Relaxed crystal structures

Tc5RuSb (P4/mmm), relaxed in r2SCAN:
{"group": "P4/mmm", "cell": {"a": 3.869, "c": 7.644}, "sites": [["Tc", "1a", 0, 0, 0], ["Tc", "4i", 0, 0.5, 0.2393], ["Ru", "1c", 0.5, 0.5, 0], ["Sb", "1d", 0.5, 0.5, 0.5]]}

Tc5RuSb (P21/m), relaxed in r2SCAN:
{"group": "P2_1/m", "cell": {"a": 7.408, "b": 4.417, "c": 7.353, "beta": 119.99}, "sites": [["Sb", "2e", 0.6788, 0.25, 0.34], ["Ru", "2e", 0.0991, 0.25, 0.4734], ["Tc", "2e", 0.5237, 0.25, 0.6149], ["Tc", "2e", 0.9692, 0.25, 0.7804], ["Tc", "2e", 0.391, 0.25, 0.9102], ["Tc", "2e", 0.8161, 0.25, 0.0323], ["Tc", "2e", 0.2162, 0.25, 0.1856]]}

Tc5RuSb (P21/m), relaxed in r2SCAN:
{"group": "P2_1/m", "cell": {"a": 4.755, "b": 4.358, "c": 55.367, "beta": 90.58}, "sites": [["Sb", "2e", 0.2049, 0.25, 0.0007], ["Sb", "2e", 0.3515, 0.25, 0.0576], ["Sb", "2e", 0.7506, 0.75, 0.0531], ["Sb", "2e", 0.4141, 0.25, 0.1157], ["Sb", "2e", 0.965, 0.75, 0.1133], ["Tc", "2e", 0.8842, 0.25, 0.1435], ["Tc", "2e", 0.5293, 0.75, 0.1441], ["Ru", "2e", 0.3767, 0.25, 0.168], ["Tc", "2e", 1.0387, 0.75, 0.1672], ["Tc", "2e", 0.8809, 0.25, 0.1918], ["Tc", "2e", 0.5423, 0.75, 0.1919], ["Tc", "2e", 0.3863, 0.25, 0.2166], ["Tc", "2e", 1.0464, 0.75, 0.2166], ["Ru", "2e", 0.8857, 0.25, 0.2413], ["Tc", "2e", 0.5531, 0.75, 0.2414], ["Tc", "2e", 0.3874, 0.25, 0.2661], ["Tc", "2e", 1.0559, 0.75, 0.2659], ["Tc", "2e", 0.8905, 0.25, 0.2907], ["Tc", "2e", 0.5589, 0.75, 0.2908], ["Ru", "2e", 0.3939, 0.25, 0.3153], ["Tc", "2e", 1.0634, 0.75, 0.3153], ["Tc", "2e", 0.8969, 0.25, 0.34], ["Tc", "2e", 0.5647, 0.75, 0.3398], ["Tc", "2e", 0.4001, 0.25, 0.3646], ["Tc", "2e", 0.0678, 0.75, 0.3646], ["Ru", "2e", 0.9032, 0.25, 0.3892], ["Tc", "2e", 0.5723, 0.75, 0.3892], ["Tc", "2e", 0.4057, 0.25, 0.4138], ["Tc", "2e", 0.0736, 0.75, 0.4137], ["Tc", "2e", 0.9089, 0.25, 0.4385], ["Tc", "2e", 0.5769, 0.75, 0.4385], ["Ru", "2e", 0.4119, 0.25, 0.4631], ["Tc", "2e", 0.082, 0.75, 0.4631], ["Tc", "2e", 0.9142, 0.25, 0.4875], ["Tc", "2e", 0.5826, 0.75, 0.4878]]}

Tc5RuSb (P21/m), relaxed in r2SCAN:
{"group": "P2_1/m", "cell": {"a": 4.758, "b": 4.369, "c": 52.851, "beta": 91.36}, "sites": [["Sb", "2e", 0.251, 0.25, 0], ["Ru", "2e", 0.7666, 0.25, 0.0304], ["Sb", "2e", 0.2732, 0.25, 0.0576], ["Sb", "2e", 0.7844, 0.75, 0.062], ["Ru", "2e", 0.2944, 0.75, 0.0881], ["Sb", "2e", 0.3957, 0.25, 0.1194], ["Sb", "2e", 0.9281, 0.75, 0.1237], ["Tc", "2e", 0.8364, 0.25, 0.1526], ["Tc", "2e", 0.4772, 0.75, 0.1523], ["Tc", "2e", 0.3386, 0.25, 0.1776], ["Tc", "2e", -0.007, 0.75, 0.1777], ["Tc", "2e", 0.8405, 0.25, 0.2033], ["Tc", "2e", 0.5021, 0.75, 0.2029], ["Ru", "2e", 0.3471, 0.25, 0.2288], ["Tc", "2e", 0.0122, 0.75, 0.2288], ["Tc", "2e", 0.8502, 0.25, 0.2547], ["Tc", "2e", 0.5193, 0.75, 0.2549], ["Tc", "2e", 0.3585, 0.25, 0.2805], ["Tc", "2e", 0.024, 0.75, 0.2809], ["Tc", "2e", 0.8617, 0.25, 0.3065], ["Tc", "2e", 0.5335, 0.75, 0.3067], ["Tc", "2e", 0.3681, 0.25, 0.3323], ["Ru", "2e", 0.0377, 0.75, 0.3323], ["Tc", "2e", 0.8763, 0.25, 0.3582], ["Tc", "2e", 0.5463, 0.75, 0.3579], ["Tc", "2e", 0.3869, 0.25, 0.384], ["Tc", "2e", 0.0503, 0.75, 0.3837], ["Tc", "2e", 0.8916, 0.25, 0.4098], ["Tc", "2e", 0.5612, 0.75, 0.4096], ["Ru", "2e", 0.3994, 0.25, 0.4355], ["Tc", "2e", 0.0699, 0.75, 0.4355], ["Tc", "2e", 0.9047, 0.25, 0.4612], ["Tc", "2e", 0.5749, 0.75, 0.4613], ["Tc", "2e", 0.415, 0.25, 0.487], ["Tc", "2e", 0.0792, 0.75, 0.4873]]}

Tc5RuSb (P-1), relaxed in r2SCAN:
{"group": "P-1", "cell": {"a": 4.745, "b": 4.746, "c": 60.106, "alpha": 90.03, "beta": 89.94, "gamma": 120.02}, "sites": [["Sb", "2i", 0.3327, 0.6677, 0.011], ["Sb", "2i", 0.002, -0.0046, 0.0472], ["Sb", "2i", 0.6677, 0.3303, 0.0694], ["Sb", "2i", 0.3349, 0.661, 0.1172], ["Sb", "2i", 0.0026, -0.0056, 0.1188], ["Tc", "2i", 0.337, -0.0016, 0.1574], ["Tc", "2i", 0.0056, 0.3337, 0.1575], ["Tc", "2i", 0.6686, 0.6658, 0.1576], ["Ru", "2i", 0.6701, -0.0019, 0.1925], ["Tc", "2i", 0.0069, 0.6709, 0.1912], ["Tc", "2i", 0.3337, 0.3334, 0.192], ["Tc", "2i", 0.3342, -0.0028, 0.2295], ["Tc", "2i", 0.0012, 0.3342, 0.2295], ["Tc", "2i", 0.6709, 0.6659, 0.2296], ["Tc", "2i", 0.6683, -0.001, 0.264], ["Ru", "2i", 0.0017, 0.6655, 0.2653], ["Tc", "2i", 0.3352, 0.3322, 0.2646], ["Tc", "2i", 0.3358, -0.0014, 0.3017], ["Tc", "2i", -0.0005, 0.3311, 0.3017], ["Tc", "2i", 0.668, 0.667, 0.3017], ["Ru", "2i", 0.667, -0.0013, 0.3376], ["Tc", "2i", 0.0003, 0.6652, 0.3367], ["Tc", "2i", 0.3337, 0.3318, 0.3371], ["Tc", "2i", 0.3333, -0.0021, 0.3741], ["Tc", "2i", 0.0003, 0.3331, 0.3738], ["Tc", "2i", 0.6683, 0.6657, 0.3738], ["Tc", "2i", 0.667, -0.0013, 0.4093], ["Ru", "2i", -0.0008, 0.6646, 0.4097], ["Tc", "2i", 0.3329, 0.3323, 0.4097], ["Tc", "2i", 0.3336, -0.0019, 0.4457], ["Tc", "2i", -0.0012, 0.3336, 0.4465], ["Tc", "2i", 0.6678, 0.6675, 0.4463], ["Ru", "2i", 0.6644, -0.0012, 0.4818], ["Tc", "2i", -0.0001, 0.6668, 0.4822], ["Tc", "2i", 0.3337, 0.3317, 0.4816]]}

Tc5RuSb (P21/m), relaxed in r2SCAN:
{"group": "P2_1/m", "cell": {"a": 4.797, "b": 4.428, "c": 10.121, "beta": 103.62}, "sites": [["Sb", "2e", 0.2122, 0.25, 0.0004], ["Ru", "2e", 0.76, 0.25, 0.1499], ["Tc", "2e", 0.3948, 0.75, 0.1562], ["Tc", "2e", 0.3211, 0.25, 0.2974], ["Tc", "2e", 0.9788, 0.75, 0.2984], ["Tc", "2e", 0.8873, 0.25, 0.431], ["Tc", "2e", 0.5458, 0.75, 0.4332]]}

Tc5RuSb (P21/m), no spin, relaxed in r2SCAN:
{"group": "P2_1/m", "cell": {"a": 4.815, "b": 4.433, "c": 10.064, "beta": 103.77}, "sites": [["Sb", "2e", 0.2101, 0.25, 0.0011], ["Tc", "2e", 0.7591, 0.25, 0.1552], ["Tc", "2e", 0.3945, 0.75, 0.1547], ["Ru", "2e", 0.3169, 0.25, 0.2976], ["Tc", "2e", 0.9791, 0.75, 0.2952], ["Tc", "2e", 0.8825, 0.25, 0.4318], ["Tc", "2e", 0.5477, 0.75, 0.4336]]}

Tc5RuSb (P21/m), relaxed in r2SCAN:
{"group": "P2_1/m", "cell": {"a": 4.759, "b": 4.363, "c": 53.912, "beta": 91.05}, "sites": [["Sb", "2e", 0.2036, 0.25, 0.0023], ["Sb", "2e", 0.2489, 0.25, 0.059], ["Sb", "2e", 0.6923, 0.75, 0.0558], ["Ru", "2e", 0.1256, 0.75, 0.088], ["Sb", "2e", 0.1094, 0.25, 0.1194], ["Sb", "2e", 0.6521, 0.75, 0.1137], ["Ru", "2e", 0.6128, 0.25, 0.1435], ["Ru", "2e", 0.2581, 0.75, 0.1467], ["Tc", "2e", 0.0981, 0.25, 0.1724], ["Tc", "2e", 0.7648, 0.75, 0.1712], ["Tc", "2e", 0.6134, 0.25, 0.1952], ["Tc", "2e", 0.2611, 0.75, 0.1962], ["Tc", "2e", 0.1113, 0.25, 0.2216], ["Tc", "2e", 0.7724, 0.75, 0.2211], ["Tc", "2e", 0.6159, 0.25, 0.2465], ["Tc", "2e", 0.2816, 0.75, 0.2468], ["Tc", "2e", 0.1154, 0.25, 0.2724], ["Tc", "2e", 0.7896, 0.75, 0.2721], ["Ru", "2e", 0.6236, 0.25, 0.2975], ["Tc", "2e", 0.2967, 0.75, 0.2976], ["Tc", "2e", 0.1286, 0.25, 0.3226], ["Tc", "2e", 0.7984, 0.75, 0.3228], ["Tc", "2e", 0.6368, 0.25, 0.348], ["Tc", "2e", 0.3002, 0.75, 0.3482], ["Tc", "2e", 0.1417, 0.25, 0.3734], ["Tc", "2e", 0.8056, 0.75, 0.3733], ["Tc", "2e", 0.6436, 0.25, 0.3989], ["Tc", "2e", 0.3144, 0.75, 0.3987], ["Ru", "2e", 0.1494, 0.25, 0.424], ["Tc", "2e", 0.8224, 0.75, 0.424], ["Tc", "2e", 0.6532, 0.25, 0.4492], ["Tc", "2e", 0.3251, 0.75, 0.4494], ["Tc", "2e", 0.1623, 0.25, 0.4746], ["Tc", "2e", 0.8268, 0.75, 0.4747], ["Tc", "2e", 0.6682, 0.25, 0.5]]}

Tc5RuSb (P21/m), no spin, relaxed in r2SCAN:
{"group": "P2_1/m", "cell": {"a": 4.745, "b": 4.37, "c": 54.28, "beta": 92.56}, "sites": [["Sb", "2e", 0.2473, 0.25, 0.0013], ["Ru", "2e", 0.7633, 0.25, 0.0282], ["Sb", "2e", 0.2526, 0.25, 0.0575], ["Sb", "2e", 0.7192, 0.75, 0.0582], ["Sb", "2e", 0.0425, 0.25, 0.1178], ["Sb", "2e", 0.5964, 0.75, 0.1201], ["Ru", "2e", 0.4978, 0.25, 0.1478], ["Ru", "2e", 0.1361, 0.75, 0.1467], ["Tc", "2e", 0.0027, 0.25, 0.173], ["Tc", "2e", 0.6655, 0.75, 0.1735], ["Tc", "2e", 0.52, 0.25, 0.1974], ["Tc", "2e", 0.1684, 0.75, 0.197], ["Tc", "2e", 0.0284, 0.25, 0.2228], ["Tc", "2e", 0.6877, 0.75, 0.223], ["Tc", "2e", 0.5383, 0.25, 0.2481], ["Tc", "2e", 0.2027, 0.75, 0.2478], ["Tc", "2e", 0.0477, 0.25, 0.2736], ["Tc", "2e", 0.7208, 0.75, 0.2734], ["Ru", "2e", 0.5626, 0.25, 0.2986], ["Tc", "2e", 0.2352, 0.75, 0.2985], ["Tc", "2e", 0.075, 0.25, 0.3235], ["Tc", "2e", 0.7449, 0.75, 0.3237], ["Tc", "2e", 0.5912, 0.25, 0.3488], ["Tc", "2e", 0.2546, 0.75, 0.3489], ["Tc", "2e", 0.1039, 0.25, 0.3741], ["Tc", "2e", 0.7675, 0.75, 0.3739], ["Tc", "2e", 0.6137, 0.25, 0.3994], ["Tc", "2e", 0.2839, 0.75, 0.3992], ["Ru", "2e", 0.127, 0.25, 0.4244], ["Tc", "2e", 0.7993, 0.75, 0.4244], ["Tc", "2e", 0.6385, 0.25, 0.4494], ["Tc", "2e", 0.3098, 0.75, 0.4496], ["Tc", "2e", 0.155, 0.25, 0.4747], ["Tc", "2e", 0.8191, 0.75, 0.4749], ["Tc", "2e", 0.6682, 0.25, 0.5]]}

Tc5RuSb (Pbcm), no spin, relaxed in r2SCAN:
{"group": "Pbcm", "cell": {"a": 21.397, "b": 4.77, "c": 4.396}, "sites": [["Tc", "4d", 0.0316, 0.0874, 0.25], ["Tc", "4d", 0.0961, 0.5837, 0.25], ["Tc", "4d", 0.1592, 0.0801, 0.25], ["Tc", "4d", 0.2242, 0.5756, 0.25], ["Tc", "4d", 0.285, 0.0829, 0.25], ["Ru", "4d", 0.349, 0.5727, 0.25], ["Sb", "4d", 0.4211, 0.0289, 0.25]]}

Tc5RuSb (Cmce), relaxed in r2SCAN:
{"group": "Cmce", "cell": {"a": 4.353, "b": 88.859, "c": 4.752}, "sites": [["Tc", "8f", 0, 0.0742, 0.0712], ["Tc", "8f", 0, 0.0884, 0.5756], ["Tc", "8f", 0, 0.1041, 0.0796], ["Tc", "8f", 0, 0.1195, 0.5787], ["Tc", "8f", 0, 0.135, 0.0847], ["Tc", "8f", 0, 0.1656, 0.0848], ["Tc", "8f", 0, 0.1809, 0.5792], ["Tc", "8f", 0, 0.1963, 0.0846], ["Tc", "8f", 0, 0.2269, 0.0849], ["Tc", "8f", 0, 0.2423, 0.58], ["Ru", "8f", 0, 0.1503, 0.5857], ["Ru", "8f", 0, 0.2116, 0.585], ["Sb", "8f", 0, 0.016, 0.0473], ["Sb", "8f", 0, 0.0546, 0.5177]]}
